Relaxed structures from a DFT study of Os on Ga's site in Ga2O3 (C2/m)

They can include metastable forms and reference structures, such as a clean host or a free molecule. Learned potentials proposed many of the starting structures, and made any amorphous part.

A periodic cell (Ga67O102Os, net moment 1 μB), relaxed in DD-r2SCAN (26.5% exact exchange):
170
Lattice="-3.3153 -4.5262 -11.2031 -1.3831 -12.0698 5.6015 -10.7797 6.0349 -5.6015" pbc="T T T"
Ga -13.4 1.506 -15.154
O -12.948 -4.527 -13.397
O -12.954 -1.509 -13.394
O -12.945 1.509 -13.391
Ga -10.092 -3.024 -12.854
Ga -10.097 -0.013 -12.855
O -9.104 -4.529 -12.57
O -9.107 -1.518 -12.567
Ga -13.29 -6.036 -12.246
Ga -13.291 -3.019 -12.244
Ga -13.29 0.001 -12.241
O -11.418 -6.038 -11.567
O -5.335 -4.528 -11.559
O -11.421 -3.017 -11.565
O -11.422 -0.004 -11.561
O -13.457 -7.546 -10.85
O -13.459 -4.525 -10.852
O -7.378 -6.034 -10.844
O -7.376 -3.022 -10.843
O -13.46 -1.508 -10.848
Ga -11.59 -10.569 -10.172
Ga -11.586 -7.544 -10.166
Ga -5.505 -6.034 -10.161
Ga -11.588 -4.519 -10.175
Ga -5.497 -3.019 -10.163
Ga -11.588 -1.505 -10.166
Ga -11.587 1.509 -10.164
O -9.697 -4.518 -9.852
O -9.691 -7.545 -9.829
O -3.608 -6.036 -9.838
O -9.695 -1.507 -9.842
O -9.694 1.504 -9.839
Ga -8.713 -9.061 -9.555
Ga -8.712 -6.028 -9.558
Ga -8.708 -3.015 -9.556
Ga -8.705 -0.003 -9.555
O -11.935 -12.077 -9.016
O -11.946 -9.063 -9.03
O -5.852 -7.543 -9.008
O -11.946 -6.025 -9.031
O -5.837 -4.523 -9.012
O -11.937 -3.011 -9.018
O -5.839 -1.511 -9.012
O -11.935 0.003 -9.013
O -11.918 3.023 -9.014
O -8.251 -12.099 -7.793
O -8.239 -9.139 -7.807
O -8.24 -5.949 -7.808
O -8.251 -2.989 -7.796
O -8.252 0.01 -7.793
Ga -11.503 -9.078 -7.268
Ga -5.375 -7.543 -7.254
Ga -11.503 -6.009 -7.268
Ga -11.484 -3.005 -7.254
Ga -11.481 0.006 -7.251
Ga -5.39 -13.58 -7.25
Ga -5.393 -10.566 -7.249
Ga -5.392 -4.522 -7.249
Ga -5.391 -1.508 -7.249
Ga -11.478 3.02 -7.248
O -4.403 -12.073 -6.968
O -10.501 -10.573 -6.969
O -4.406 -9.057 -6.964
O -10.559 -7.543 -7.019
O -4.405 -6.03 -6.963
O -10.503 -4.514 -6.971
O -4.403 -3.014 -6.965
O -10.494 -1.5 -6.968
O -10.492 1.512 -6.965
O -10.488 4.526 -6.97
Ga -8.593 -13.597 -6.635
Ga -8.596 -10.605 -6.636
Os -8.601 -7.544 -6.574
Ga -8.597 -4.483 -6.639
Ga -2.514 -3.017 -6.636
Ga -8.597 -1.491 -6.639
Ga -8.596 1.513 -6.638
O -6.715 -13.588 -5.956
O -12.807 -9.058 -5.955
O -12.806 -6.028 -5.955
O -6.718 -1.499 -5.959
O -6.721 1.509 -5.957
O -6.703 -10.582 -5.947
O -6.671 -7.544 -5.919
O -6.704 -4.506 -5.949
O -8.758 -12.09 -5.241
O -8.746 -9.139 -5.229
O -8.747 -5.948 -5.23
O -2.678 -4.525 -5.242
O -8.759 -2.997 -5.245
O -2.674 -1.507 -5.24
O -8.762 0.005 -5.245
O -8.762 3.015 -5.245
Ga -6.875 -12.078 -4.563
Ga -12.96 -7.542 -4.567
Ga -6.879 -3.009 -4.566
Ga -6.886 0.001 -4.563
Ga -6.889 3.013 -4.564
Ga -6.865 -9.075 -4.541
Ga -6.866 -6.013 -4.542
O -11.049 -7.543 -4.265
O -4.984 -15.089 -4.236
O -4.98 -12.075 -4.231
O -4.977 -9.057 -4.222
O -4.979 -6.032 -4.224
O -11.075 -4.519 -4.238
O -4.984 -3.012 -4.232
O -11.074 -1.506 -4.24
O -4.99 0 -4.235
O -11.076 1.511 -4.236
Ga -10.087 -3.012 -3.955
Ga -10.091 0.002 -3.954
Ga -10.088 3.017 -3.954
Ga -3.996 -13.583 -3.949
Ga -3.993 -10.568 -3.947
Ga -10.089 -9.062 -3.947
Ga -3.996 -7.544 -3.946
Ga -10.089 -6.023 -3.948
Ga -3.999 -4.52 -3.946
Ga -4 -1.504 -3.948
O -7.218 -10.575 -3.399
O -7.237 -7.544 -3.415
O -7.22 -4.511 -3.403
O -7.227 -1.506 -3.413
O -7.233 1.506 -3.412
O -3.544 -13.579 -2.185
O -3.546 -10.562 -2.183
O -9.635 -9.051 -2.189
O -3.548 -7.543 -2.184
O -9.634 -6.034 -2.19
O -3.547 -4.523 -2.184
O -9.633 -3.018 -2.194
O -3.546 -1.51 -2.187
O -3.549 1.498 -2.188
Ga -6.779 -7.543 -1.651
Ga -6.775 -1.51 -1.652
Ga -6.771 -10.564 -1.638
Ga -6.771 -4.522 -1.641
O -5.786 -12.072 -1.356
O -5.791 -9.05 -1.364
O -5.79 -6.036 -1.369
O -11.87 -4.528 -1.365
O -5.787 -3.014 -1.356
Ga -3.895 -12.071 -1.032
Ga -3.896 -9.051 -1.034
Ga -9.979 -7.543 -1.038
Ga -3.896 -6.034 -1.035
Ga -9.976 -4.524 -1.039
Ga -3.893 -3.017 -1.033
Ga -3.894 -0.006 -1.035
O -2.025 -9.047 -0.355
O -8.106 -7.547 -0.361
O -2.025 -6.032 -0.355
O -8.103 -4.526 -0.36
O -2.022 -3.016 -0.352
O -4.064 -10.558 0.362
O -4.065 -7.542 0.361
O -10.146 -6.041 0.353
O -4.065 -4.526 0.359
Ga -2.19 -10.558 1.04
Ga -2.19 -7.544 1.04
Ga -2.193 -4.528 1.042
O -6.378 -9.057 1.363
O -6.383 -6.044 1.352
Ga -5.394 -7.548 1.649
Ga -5.39 -10.561 1.653
O -2.519 -12.073 2.189
O -2.531 -9.052 2.192
O -2.526 -6.038 2.191
Ga -2.078 -12.07 3.954

A periodic cell (Ga67O102Os, charge +2, net moment 3 μB), relaxed in r2SCAN:
170
Lattice="-3.3555 -4.5596 -11.2827 -1.3864 -12.1589 5.6413 -10.8701 6.0794 -5.6413" pbc="T T T"
Ga -13.53 1.518 -15.258
O -13.053 -4.559 -13.483
O -13.061 -1.517 -13.486
O -13.049 1.526 -13.488
Ga -10.175 -3.043 -12.943
Ga -10.173 -0.011 -12.945
O -9.176 -1.524 -12.657
O -9.189 -4.565 -12.644
Ga -13.415 -6.073 -12.327
Ga -13.391 -3.039 -12.329
Ga -13.388 0.006 -12.332
O -11.517 -6.081 -11.629
O -5.396 -4.568 -11.638
O -11.508 -3.04 -11.634
O -11.505 0.007 -11.642
O -13.588 -7.598 -10.919
O -7.446 -6.089 -10.938
O -13.569 -4.561 -10.924
O -7.444 -3.046 -10.931
O -13.559 -1.517 -10.929
Ga -11.69 -10.644 -10.241
Ga -11.71 -7.596 -10.247
Ga -5.555 -6.083 -10.249
Ga -11.687 -4.55 -10.241
Ga -5.567 -3.055 -10.229
Ga -11.677 -1.518 -10.232
Ga -11.687 1.517 -10.232
O -9.791 -7.599 -9.878
O -3.654 -6.083 -9.899
O -9.772 -4.553 -9.877
O -9.768 -1.515 -9.905
O -9.764 1.524 -9.926
Ga -8.802 -9.121 -9.695
Ga -8.802 -6.077 -9.695
Ga -8.773 -3.028 -9.626
Ga -8.783 0.003 -9.608
O -12.03 -12.154 -9.074
O -12.034 -9.117 -9.082
O -5.944 -7.602 -9.083
O -12.037 -6.078 -9.08
O -5.945 -4.58 -9.071
O -12.032 -3.04 -9.073
O -5.927 -1.535 -9.072
O -12.029 0.002 -9.076
O -12.023 3.04 -9.078
O -8.302 -12.178 -7.857
O -8.373 -9.082 -7.845
O -8.375 -6.113 -7.844
O -8.306 -3.018 -7.848
O -8.303 0.018 -7.843
Ga -5.369 -7.599 -7.354
Ga -5.446 -13.676 -7.304
Ga -5.442 -10.637 -7.309
Ga -11.621 -9.161 -7.315
Ga -11.625 -6.035 -7.313
Ga -5.449 -4.564 -7.307
Ga -11.571 -3.025 -7.301
Ga -5.456 -1.526 -7.299
Ga -11.566 0.007 -7.3
Ga -11.569 3.044 -7.3
O -4.46 -12.153 -7.009
O -10.558 -10.633 -7.02
O -4.442 -9.125 -7.004
O -10.592 -7.597 -7.038
O -4.442 -6.071 -7.005
O -10.566 -4.562 -7.016
O -4.466 -3.047 -7.009
O -10.57 -1.513 -7.012
O -10.57 1.527 -7.019
O -10.571 4.564 -7.028
Ga -8.657 -13.713 -6.698
Ga -8.673 -10.736 -6.673
Ga -8.682 -4.46 -6.668
Ga -2.553 -3.039 -6.691
Ga -8.667 -1.484 -6.685
Ga -8.666 1.531 -6.675
Os -8.679 -7.597 -6.646
O -6.788 -7.596 -6.062
O -6.783 -13.674 -5.996
O -6.809 -10.593 -6.011
O -12.907 -9.113 -5.998
O -12.912 -6.085 -5.997
O -6.813 -4.604 -6.008
O -6.789 -1.528 -5.99
O -6.782 1.524 -5.991
O -8.831 -12.154 -5.277
O -8.851 -9.067 -5.291
O -8.855 -6.127 -5.29
O -2.697 -4.555 -5.287
O -8.84 -3.041 -5.27
O -2.715 -1.524 -5.285
O -8.836 0.007 -5.278
O -8.83 3.049 -5.282
Ga -6.947 -12.187 -4.577
Ga -13.097 -7.597 -4.589
Ga -6.95 -3.015 -4.578
Ga -6.951 0.01 -4.583
Ga -6.94 3.04 -4.587
Ga -6.891 -9.162 -4.543
Ga -6.893 -6.04 -4.545
O -5.049 -15.206 -4.261
O -5.046 -12.155 -4.268
O -5.011 -9.121 -4.278
O -11.164 -7.594 -4.309
O -5.013 -6.085 -4.277
O -11.159 -4.55 -4.282
O -5.046 -3.052 -4.267
O -11.17 -1.509 -4.259
O -5.044 -0.004 -4.268
O -11.168 1.527 -4.256
Ga -4.06 -13.684 -3.977
Ga -4.025 -10.652 -3.977
Ga -4.009 -7.604 -3.98
Ga -4.025 -4.556 -3.985
Ga -10.183 -3.025 -3.961
Ga -4.056 -1.525 -3.987
Ga -10.171 0.007 -3.972
Ga -10.163 3.042 -3.979
Ga -10.215 -9.111 -3.936
Ga -10.221 -6.073 -3.935
O -7.271 -7.599 -3.47
O -7.315 -10.649 -3.434
O -7.315 -4.552 -3.434
O -7.308 -1.513 -3.428
O -7.3 1.526 -3.428
O -3.58 -13.681 -2.206
O -3.565 -10.648 -2.205
O -9.683 -9.105 -2.199
O -3.565 -7.606 -2.208
O -9.688 -6.076 -2.198
O -3.568 -4.567 -2.213
O -9.703 -3.037 -2.195
O -3.57 -1.528 -2.218
O -3.561 1.505 -2.217
Ga -6.838 -10.644 -1.65
Ga -6.831 -7.601 -1.667
Ga -6.836 -4.555 -1.656
Ga -6.834 -1.519 -1.659
O -5.848 -12.165 -1.381
O -5.838 -9.122 -1.402
O -5.84 -6.078 -1.389
O -11.967 -4.558 -1.379
O -5.84 -3.041 -1.364
Ga -3.924 -9.126 -1.052
Ga -3.921 -6.089 -1.062
Ga -3.919 -3.045 -1.072
Ga -3.921 -0.009 -1.065
Ga -3.942 -12.163 -1.048
Ga -10.055 -7.592 -1.026
Ga -10.063 -4.553 -1.035
O -2.034 -9.124 -0.358
O -8.16 -7.592 -0.358
O -2.036 -6.076 -0.357
O -2.038 -3.041 -0.36
O -8.166 -4.557 -0.348
O -4.091 -7.6 0.346
O -4.092 -4.559 0.343
O -4.096 -10.643 0.351
O -10.223 -6.077 0.361
Ga -2.208 -7.593 1.048
Ga -2.198 -4.563 1.032
Ga -2.215 -10.629 1.05
O -6.418 -9.124 1.368
O -6.416 -6.086 1.394
Ga -5.419 -7.614 1.649
Ga -5.431 -10.648 1.655
O -2.543 -12.155 2.203
O -2.558 -9.113 2.205
O -2.585 -6.065 2.209
Ga -2.091 -12.156 3.983

A periodic cell (Ga67O102Os, charge +1, net moment 2 μB), relaxed in r2SCAN:
170
Lattice="-3.3555 -4.5596 -11.2827 -1.3864 -12.1589 5.6413 -10.8701 6.0794 -5.6413" pbc="T T T"
Ga -13.525 1.517 -15.259
O -13.056 -4.559 -13.486
O -13.062 -1.518 -13.487
O -13.05 1.523 -13.486
Ga -10.183 -3.046 -12.946
Ga -10.19 -0.018 -12.95
O -9.19 -4.564 -12.654
O -9.187 -1.528 -12.66
Ga -13.41 -6.078 -12.329
Ga -13.401 -3.041 -12.33
Ga -13.4 0.003 -12.329
O -11.517 -6.081 -11.636
O -5.392 -4.565 -11.638
O -11.517 -3.041 -11.64
O -11.519 -0.001 -11.64
O -13.578 -7.6 -10.922
O -7.446 -6.083 -10.931
O -13.573 -4.56 -10.926
O -7.446 -3.046 -10.926
O -13.573 -1.519 -10.928
Ga -11.687 -10.645 -10.242
Ga -11.691 -7.597 -10.244
Ga -5.557 -6.08 -10.244
Ga -11.686 -4.552 -10.242
Ga -5.56 -3.049 -10.231
Ga -11.686 -1.517 -10.235
Ga -11.687 1.518 -10.232
O -9.777 -7.599 -9.88
O -3.651 -6.082 -9.902
O -9.776 -4.554 -9.898
O -9.777 -1.517 -9.908
O -9.772 1.519 -9.914
Ga -8.787 -9.124 -9.647
Ga -8.787 -6.075 -9.648
Ga -8.781 -3.033 -9.623
Ga -8.785 -0.002 -9.615
O -12.04 -12.162 -9.082
O -12.039 -9.119 -9.084
O -5.937 -7.6 -9.084
O -12.041 -6.078 -9.084
O -5.924 -4.57 -9.072
O -12.044 -3.036 -9.08
O -5.915 -1.529 -9.075
O -12.04 0.003 -9.077
O -12.025 3.044 -9.079
O -8.311 -12.184 -7.851
O -8.359 -9.158 -7.839
O -8.361 -6.039 -7.839
O -8.312 -3.014 -7.848
O -8.311 0.013 -7.846
Ga -5.443 -13.679 -7.303
Ga -5.441 -10.643 -7.304
Ga -11.609 -9.157 -7.316
Ga -5.396 -7.599 -7.342
Ga -11.61 -6.041 -7.316
Ga -5.444 -4.557 -7.303
Ga -11.584 -3.021 -7.306
Ga -5.448 -1.521 -7.302
Ga -11.573 0.009 -7.303
Ga -11.57 3.044 -7.302
O -4.45 -12.16 -7.015
O -10.587 -10.65 -7.021
O -4.448 -9.123 -7.009
O -10.601 -7.599 -7.036
O -4.447 -6.075 -7.01
O -10.591 -4.546 -7.019
O -4.453 -3.039 -7.014
O -10.58 -1.51 -7.016
O -10.576 1.526 -7.017
O -10.573 4.563 -7.025
Ga -8.665 -13.705 -6.69
Ga -8.678 -10.711 -6.675
Ga -8.683 -4.487 -6.674
Ga -2.546 -3.038 -6.687
Ga -8.671 -1.494 -6.686
Ga -8.669 1.527 -6.683
Os -8.68 -7.599 -6.635
O -6.778 -13.684 -5.997
O -6.776 -10.636 -5.993
O -12.906 -9.115 -5.997
O -6.785 -7.598 -6.04
O -12.908 -6.082 -5.997
O -6.778 -4.563 -5.992
O -6.782 -1.517 -5.995
O -6.781 1.522 -5.994
O -8.833 -12.172 -5.28
O -8.839 -9.166 -5.296
O -8.841 -6.031 -5.296
O -2.702 -4.556 -5.285
O -8.838 -3.025 -5.278
O -2.706 -1.52 -5.282
O -8.837 0.006 -5.281
O -8.834 3.043 -5.286
Ga -6.938 -12.18 -4.59
Ga -6.916 -9.164 -4.559
Ga -13.076 -7.597 -4.592
Ga -6.918 -6.037 -4.56
Ga -6.942 -3.021 -4.591
Ga -6.948 0.005 -4.589
Ga -6.944 3.037 -4.594
O -5.038 -15.204 -4.262
O -5.034 -12.161 -4.261
O -5.024 -9.121 -4.269
O -11.143 -7.596 -4.3
O -5.026 -6.082 -4.271
O -11.162 -4.551 -4.271
O -5.036 -3.042 -4.262
O -11.17 -1.512 -4.263
O -5.038 -0.002 -4.265
O -11.168 1.525 -4.259
Ga -4.044 -13.684 -3.975
Ga -4.031 -10.647 -3.976
Ga -10.185 -9.122 -3.959
Ga -4.026 -7.602 -3.977
Ga -10.187 -6.068 -3.958
Ga -4.033 -4.556 -3.981
Ga -10.176 -3.027 -3.97
Ga -4.044 -1.52 -3.98
Ga -10.173 0.005 -3.975
Ga -10.165 3.04 -3.98
O -7.296 -7.6 -3.471
O -7.307 -10.656 -3.427
O -7.307 -4.544 -3.428
O -7.301 -1.515 -3.433
O -7.302 1.522 -3.434
O -3.569 -13.68 -2.203
O -3.567 -10.643 -2.203
O -9.69 -9.112 -2.203
O -3.57 -7.602 -2.205
O -9.691 -6.076 -2.202
O -3.572 -4.564 -2.208
O -9.7 -3.038 -2.201
O -3.568 -1.524 -2.209
O -3.565 1.507 -2.209
Ga -6.832 -10.644 -1.651
Ga -6.838 -7.6 -1.677
Ga -6.83 -4.555 -1.654
Ga -6.83 -1.52 -1.662
O -5.839 -12.162 -1.375
O -5.841 -9.118 -1.396
O -5.842 -6.082 -1.393
O -11.963 -4.56 -1.377
O -5.836 -3.039 -1.365
Ga -3.928 -6.084 -1.053
Ga -3.922 -3.042 -1.058
Ga -3.924 -0.007 -1.053
Ga -3.934 -12.161 -1.045
Ga -3.929 -9.121 -1.047
Ga -10.055 -7.595 -1.038
Ga -10.057 -4.555 -1.041
O -2.042 -9.116 -0.355
O -8.163 -7.597 -0.364
O -2.039 -6.076 -0.356
O -8.163 -4.557 -0.352
O -2.037 -3.04 -0.359
O -4.095 -4.561 0.349
O -4.094 -10.641 0.356
O -4.096 -7.598 0.353
O -10.221 -6.08 0.358
Ga -2.209 -7.596 1.05
Ga -2.203 -4.563 1.037
Ga -2.208 -10.631 1.05
O -6.421 -9.125 1.368
O -6.42 -6.085 1.377
Ga -5.429 -10.644 1.662
Ga -5.429 -7.608 1.657
O -2.542 -12.158 2.203
O -2.559 -9.116 2.207
O -2.571 -6.072 2.21
Ga -2.088 -12.157 3.981

A periodic cell (Ga67O102Os, net moment 1 μB), relaxed in r2SCAN:
170
Lattice="-3.3555 -4.5596 -11.2827 -1.3864 -12.1589 5.6413 -10.8701 6.0794 -5.6413" pbc="T T T"
Ga -13.523 1.517 -15.26
O -13.057 -4.56 -13.491
O -13.062 -1.52 -13.489
O -13.054 1.519 -13.486
Ga -10.188 -3.047 -12.948
Ga -10.192 -0.014 -12.949
O -9.191 -4.563 -12.661
O -9.194 -1.529 -12.659
Ga -13.408 -6.081 -12.334
Ga -13.411 -3.041 -12.333
Ga -13.41 0 -12.329
O -11.52 -6.082 -11.646
O -5.391 -4.562 -11.638
O -11.524 -3.039 -11.646
O -11.525 -0.005 -11.641
O -13.575 -7.602 -10.93
O -7.45 -6.079 -10.922
O -13.578 -4.558 -10.932
O -7.448 -3.045 -10.922
O -13.579 -1.519 -10.927
Ga -11.692 -10.647 -10.243
Ga -11.689 -7.6 -10.238
Ga -5.561 -6.078 -10.232
Ga -11.691 -4.552 -10.246
Ga -5.552 -3.041 -10.234
Ga -11.691 -1.516 -10.238
Ga -11.689 1.52 -10.236
O -9.778 -7.6 -9.896
O -3.649 -6.081 -9.906
O -9.785 -4.552 -9.919
O -9.783 -1.518 -9.911
O -9.78 1.516 -9.908
Ga -8.792 -9.127 -9.617
Ga -8.792 -6.073 -9.62
Ga -8.789 -3.036 -9.622
Ga -8.785 -0.003 -9.621
O -12.048 -12.167 -9.081
O -12.058 -9.129 -9.094
O -5.919 -7.599 -9.073
O -12.058 -6.07 -9.096
O -5.903 -4.557 -9.077
O -12.05 -3.033 -9.083
O -5.904 -1.522 -9.076
O -12.048 0.004 -9.078
O -12.031 3.045 -9.078
O -8.302 -9.203 -7.856
O -8.304 -5.997 -7.858
O -8.315 -3.009 -7.852
O -8.315 -12.19 -7.849
O -8.317 0.011 -7.848
Ga -5.441 -13.681 -7.303
Ga -5.443 -10.644 -7.302
Ga -11.599 -9.146 -7.321
Ga -5.431 -7.599 -7.309
Ga -11.6 -6.052 -7.322
Ga -5.443 -4.555 -7.302
Ga -11.583 -3.026 -7.309
Ga -5.441 -1.519 -7.303
Ga -11.579 0.007 -7.305
Ga -11.577 3.042 -7.302
O -10.643 -7.599 -7.069
O -4.446 -12.163 -7.02
O -10.591 -10.652 -7.022
O -4.451 -9.122 -7.015
O -4.45 -6.076 -7.014
O -10.593 -4.546 -7.024
O -4.446 -3.036 -7.017
O -10.584 -1.51 -7.02
O -10.583 1.523 -7.017
O -10.578 4.559 -7.022
Ga -8.668 -13.698 -6.684
Ga -8.67 -10.687 -6.684
Ga -8.672 -4.512 -6.687
Ga -2.542 -3.039 -6.684
Ga -8.672 -1.501 -6.687
Ga -8.672 1.524 -6.688
Os -8.677 -7.6 -6.623
O -6.773 -13.689 -5.996
O -6.76 -10.663 -5.985
O -12.912 -9.125 -5.996
O -6.739 -7.599 -5.96
O -12.911 -6.073 -5.995
O -6.761 -4.537 -5.988
O -6.776 -1.509 -5.999
O -6.78 1.521 -5.997
O -8.833 -12.181 -5.28
O -8.819 -9.206 -5.275
O -8.82 -5.993 -5.276
O -2.707 -4.558 -5.282
O -8.834 -3.017 -5.285
O -2.702 -1.518 -5.28
O -8.837 0.006 -5.285
O -8.838 3.038 -5.286
Ga -6.933 -12.168 -4.594
Ga -6.923 -9.142 -4.572
Ga -13.066 -7.598 -4.598
Ga -6.925 -6.057 -4.573
Ga -6.936 -3.031 -4.598
Ga -6.944 0.001 -4.595
Ga -6.948 3.035 -4.595
O -5.028 -15.201 -4.264
O -5.023 -12.164 -4.258
O -5.021 -9.123 -4.25
O -11.14 -7.599 -4.294
O -5.023 -6.077 -4.252
O -11.165 -4.553 -4.267
O -5.027 -3.034 -4.259
O -11.165 -1.517 -4.269
O -5.034 0 -4.263
O -11.167 1.522 -4.264
Ga -4.032 -13.684 -3.974
Ga -4.029 -10.646 -3.973
Ga -10.171 -9.128 -3.976
Ga -4.031 -7.599 -3.971
Ga -10.171 -6.069 -3.976
Ga -4.034 -4.553 -3.971
Ga -10.17 -3.034 -3.981
Ga -4.035 -1.515 -3.973
Ga -10.174 0.002 -3.98
Ga -10.171 3.039 -3.98
O -7.289 -10.653 -3.424
O -7.307 -7.599 -3.439
O -7.291 -4.545 -3.427
O -7.296 -1.517 -3.438
O -7.303 1.517 -3.437
O -3.564 -13.68 -2.2
O -3.567 -10.64 -2.198
O -9.703 -9.117 -2.206
O -3.569 -7.598 -2.198
O -9.701 -6.079 -2.207
O -3.569 -4.557 -2.199
O -9.7 -3.041 -2.209
O -3.567 -1.522 -2.201
O -3.569 1.509 -2.203
Ga -6.825 -10.642 -1.652
Ga -6.834 -7.599 -1.665
Ga -6.826 -4.556 -1.655
Ga -6.829 -1.521 -1.666
O -5.832 -12.16 -1.368
O -5.837 -9.117 -1.376
O -5.837 -6.08 -1.38
O -11.963 -4.562 -1.377
O -5.834 -3.037 -1.367
Ga -3.927 -12.16 -1.041
Ga -3.928 -9.118 -1.042
Ga -10.057 -7.598 -1.048
Ga -3.928 -6.078 -1.042
Ga -10.054 -4.558 -1.049
Ga -3.926 -3.039 -1.041
Ga -3.926 -0.006 -1.042
O -2.041 -9.113 -0.355
O -8.169 -7.603 -0.361
O -2.04 -6.076 -0.355
O -8.165 -4.56 -0.36
O -2.038 -3.038 -0.352
O -4.095 -10.636 0.363
O -4.096 -7.598 0.361
O -10.224 -6.086 0.352
O -4.098 -4.559 0.361
Ga -2.205 -10.636 1.049
Ga -2.206 -7.599 1.049
Ga -2.209 -4.561 1.051
O -6.426 -9.124 1.374
O -6.43 -6.088 1.366
Ga -5.429 -10.639 1.667
Ga -5.434 -7.604 1.663
O -2.544 -12.162 2.204
O -2.556 -9.12 2.207
O -2.552 -6.082 2.207
Ga -2.089 -12.159 3.98
